Relaxed structures from a DFT study of the reaction O-Hf(MeCp)2(OMe)* + H2S → O-Hf(MeCp)2(SH)* + MeOH (co-reactant's ligand exchange; following O-H* + Hf(MeCp)2Me(OMe) → O-Hf(MeCp)2(OMe)* + CH4; the grafted Hf is bonded to one O of the surface) on α-cristobalite SiO2(101) with 4.9 single silanols per nm²

They can include metastable forms and reference structures, such as a clean host or a free molecule. Learned potentials proposed many of the starting structures, and made any amorphous part.

A slab (C12H30HfO64SSi32), relaxed in r2SCAN+rVV10 with the first 40 atoms held:
140
Lattice="12.8567 0 0 -2.0524 12.6918 0 0 0 27.5" pbc="T T F"
H 7.08 2.814 6
H 3.353 5.987 6
H -0.375 9.16 6
H 8.755 12.333 6
H 1.73 0.184 6.474
H 10.859 3.357 6.474
H 7.132 6.53 6.474
H 3.405 9.703 6.474
O 5.86 1.102 7.332
O 2.133 4.275 7.332
O 11.262 7.448 7.332
O 7.535 10.621 7.332
Si 6.589 2.542 7.355
Si 2.862 5.715 7.355
Si -0.866 8.888 7.355
Si 8.264 12.061 7.355
Si 2.254 0.294 7.843
O 9.266 0.518 7.774
Si 11.383 3.467 7.843
O 5.539 3.691 7.774
Si 7.656 6.64 7.843
O 1.812 6.864 7.774
Si 3.929 9.813 7.843
O 10.942 10.037 7.774
O 0 2.816 7.898
O 9.129 5.989 7.898
O 5.402 9.162 7.898
O 1.675 12.335 7.898
Si 5.232 0.017 8.345
O 2.383 1.84 8.29
Si 1.505 3.19 8.345
O 11.512 5.013 8.29
Si 10.634 6.363 8.345
O 7.785 8.186 8.29
Si 6.907 9.536 8.345
O 4.058 11.358 8.29
O 7.806 2.577 8.414
O 4.078 5.75 8.414
O 0.351 8.923 8.414
O 9.48 12.096 8.414
Si 9.111 1.723 8.841
Si 10.776 11.237 8.85
O 10.408 2.683 8.863
Si 5.377 4.888 8.851
O 6.677 5.847 8.864
Si 1.651 8.064 8.857
O 2.952 9.022 8.863
O -0.774 12.188 8.866
O 5.24 0.643 9.835
O 1.535 3.852 9.811
O 10.677 7.01 9.82
O 6.875 10.178 9.835
O 8.962 1.137 10.333
O 5.201 4.262 10.332
O 10.536 10.658 10.337
O 1.479 7.487 10.358
O 0.176 2.132 11.238
O 9.207 5.348 11.21
Si 4.628 0.407 11.309
Si 0.9 3.58 11.26
Si 10.007 6.755 11.258
O 5.485 8.527 11.309
Si 6.263 9.948 11.314
O 1.819 11.668 11.331
O -0.158 4.75 11.611
O 8.994 7.96 11.598
O 3.594 1.598 11.672
Si 9.479 1.372 11.845
Si 11.087 10.827 11.85
O 5.261 11.134 11.754
Si 5.706 4.484 11.855
Si 1.958 7.673 11.897
O -0.305 10.167 11.962
O 10.944 0.754 12.111
O 7.181 3.872 12.107
O 3.43 7.056 12.142
O 9.598 2.942 12.212
O 5.828 6.058 12.164
O -1.612 12.385 12.246
Si 8.721 4.29 12.341
O 2.065 9.23 12.304
O 5.808 0.463 12.411
Si 12.5 1.089 12.366
O 2.08 3.647 12.359
O 11.161 6.75 12.392
Si 4.983 7.417 12.381
O 7.476 9.963 12.387
Si 1.196 10.593 12.376
Si -0.374 5.885 12.748
Si 8.776 9.082 12.745
O 8.428 0.621 12.796
Si 3.369 2.763 12.779
O 4.679 3.718 12.847
O 0.904 6.87 12.831
O 10.066 10.054 12.843
Si 5.089 12.329 12.845
O -0.131 1.756 13.837
O 8.927 4.962 13.813
O 5.234 7.947 13.895
O 1.149 11.199 13.874
H 0.783 1.748 14.159
O 2.937 2.167 14.22
H 9.827 4.908 14.165
O -0.726 5.174 14.173
H 6.164 7.985 14.156
O 8.417 8.351 14.161
H 1.888 11.7 14.241
H -0.325 4.316 14.345
H 8.806 7.483 14.313
H 7.287 2.25 14.356
O 4.905 11.833 14.352
H 3.485 1.553 14.745
H 3.254 9.465 14.912
H 9.49 0.899 15.125
C 7.553 1.982 15.367
H 5.08 3.219 15.598
H 6.044 9.622 15.564
C 8.716 1.28 15.775
C 3.151 9.287 15.982
H 3.228 8.208 16.129
H 2.152 9.595 16.294
Hf 4.832 12.402 16.259
S 4.441 0.316 16.358
H 1.812 11.797 16.425
C 6.795 2.305 16.514
C 5.611 3.21 16.549
C 5.592 10.033 16.452
H 5.952 4.231 16.739
C 4.212 9.995 16.759
C 8.67 1.157 17.183
H 4.909 2.94 17.338
C 6.261 10.786 17.441
H 7.323 10.976 17.476
C 7.47 1.753 17.635
H 9.416 0.686 17.803
C 4.04 10.725 17.968
C 5.295 11.211 18.391
H 3.1 10.888 18.471
H 7.138 1.822 18.661
H 5.483 11.805 19.272

A slab (C12H30HfO64SSi32), relaxed in r2SCAN+rVV10 with the first 40 atoms held:
140
Lattice="12.8567 0 0 -2.0524 12.6918 0 0 0 27.5" pbc="T T F"
H 7.08 2.814 6
H 3.353 5.987 6
H -0.375 9.16 6
H 8.755 12.333 6
H 1.73 0.184 6.474
H 10.859 3.357 6.474
H 7.132 6.53 6.474
H 3.405 9.703 6.474
O 5.86 1.102 7.332
O 2.133 4.275 7.332
O 11.262 7.448 7.332
O 7.535 10.621 7.332
Si 6.589 2.542 7.355
Si 2.862 5.715 7.355
Si -0.866 8.888 7.355
Si 8.264 12.061 7.355
Si 2.254 0.295 7.843
O 9.267 0.518 7.773
Si 11.383 3.467 7.843
O 5.539 3.691 7.773
Si 7.656 6.64 7.843
O 1.812 6.864 7.773
Si 3.929 9.813 7.843
O 10.941 10.037 7.773
O 0 2.816 7.898
O 9.129 5.989 7.898
O 5.402 9.162 7.898
O 1.675 12.335 7.898
Si 5.232 0.017 8.345
O 2.383 1.84 8.29
Si 1.505 3.19 8.345
O 11.512 5.013 8.29
Si 10.634 6.363 8.345
O 7.785 8.186 8.29
Si 6.907 9.536 8.345
O 4.058 11.358 8.29
O 7.806 2.577 8.414
O 4.078 5.75 8.414
O 0.351 8.923 8.414
O 9.481 12.096 8.414
Si 1.644 8.063 8.848
Si 10.778 11.238 8.847
Si 9.109 1.72 8.852
O 10.408 2.677 8.864
Si 5.378 4.895 8.857
O 6.682 5.847 8.864
O 2.952 9.015 8.866
O -0.774 12.191 8.864
O 1.532 3.855 9.807
O 10.684 7.007 9.818
O 6.955 10.152 9.836
O 5.218 0.614 9.855
O 1.401 7.472 10.329
O 10.549 10.662 10.334
O 8.944 1.151 10.355
O 5.203 4.351 10.372
O 0.175 2.108 11.214
Si 0.889 3.561 11.247
O 9.256 5.316 11.22
Si 4.639 0.371 11.349
Si 10.029 6.739 11.259
O 5.488 8.507 11.261
Si 6.32 9.898 11.294
O 1.795 11.653 11.38
O -0.179 4.714 11.61
O 8.996 7.928 11.595
O 5.324 11.118 11.642
O 3.637 1.578 11.756
Si 1.941 7.614 11.845
Si 11.102 10.826 11.845
Si 9.46 1.356 11.878
Si 5.701 4.55 11.903
O 3.418 6.976 11.949
O -0.296 10.155 11.961
O 10.938 0.748 12.102
O 7.174 3.928 12.121
O 9.56 2.92 12.273
O 2.073 3.627 12.337
O 5.805 6.104 12.339
Si 4.912 7.45 12.348
O 2.083 9.165 12.281
O -1.601 12.383 12.255
O 5.847 0.384 12.426
Si 12.494 1.08 12.353
Si 8.723 4.295 12.364
O 11.192 6.751 12.381
O 7.476 9.869 12.425
Si 1.216 10.529 12.397
Si -0.372 5.855 12.746
O 8.432 0.578 12.847
Si 3.375 2.793 12.797
O 0.931 6.81 12.823
Si 8.826 9.036 12.768
O 10.065 10.07 12.825
Si 5.131 12.231 12.804
O 4.675 3.75 12.866
O -0.145 1.774 13.815
O 8.912 4.994 13.827
O 4.996 8.101 13.836
H 4.795 9.042 13.923
O 1.285 11.093 13.91
H 9.824 5.052 14.147
H 0.763 1.763 14.153
O -0.735 5.145 14.168
H 8.472 7.382 14.221
O 8.711 8.315 14.213
O 4.994 11.513 14.226
O 2.926 2.276 14.272
H -0.394 4.254 14.306
H 1.766 10.564 14.578
H 6.51 1.642 14.681
H 4.28 0.128 14.907
H 3.585 1.894 14.864
H 7.202 9.898 15.155
C 6.1 1.234 15.594
C 4.904 0.484 15.716
H 7.707 12.445 15.856
H 3.712 8.767 15.985
C 6.928 10.368 16.086
H 5.774 7.839 16.239
Hf 4.753 11.62 16.194
S 2.992 9.839 16.357
C 7.191 11.71 16.458
C 6.689 1.315 16.872
H 0.888 11.647 16.933
C 4.718 0.148 17.086
H 7.607 1.828 17.11
C 6.232 9.734 17.136
C 5.907 8.282 17.226
H 6.734 7.758 17.713
C 1.441 12.223 17.674
C 5.844 0.632 17.789
H 5.007 8.106 17.818
C 6.666 11.904 17.759
H 2.833 0.324 18.036
C 6.041 10.705 18.161
H 8.766 0.123 18.336
H 1.673 11.569 18.514
H 6.011 0.533 18.851
H 5.53 10.533 19.097
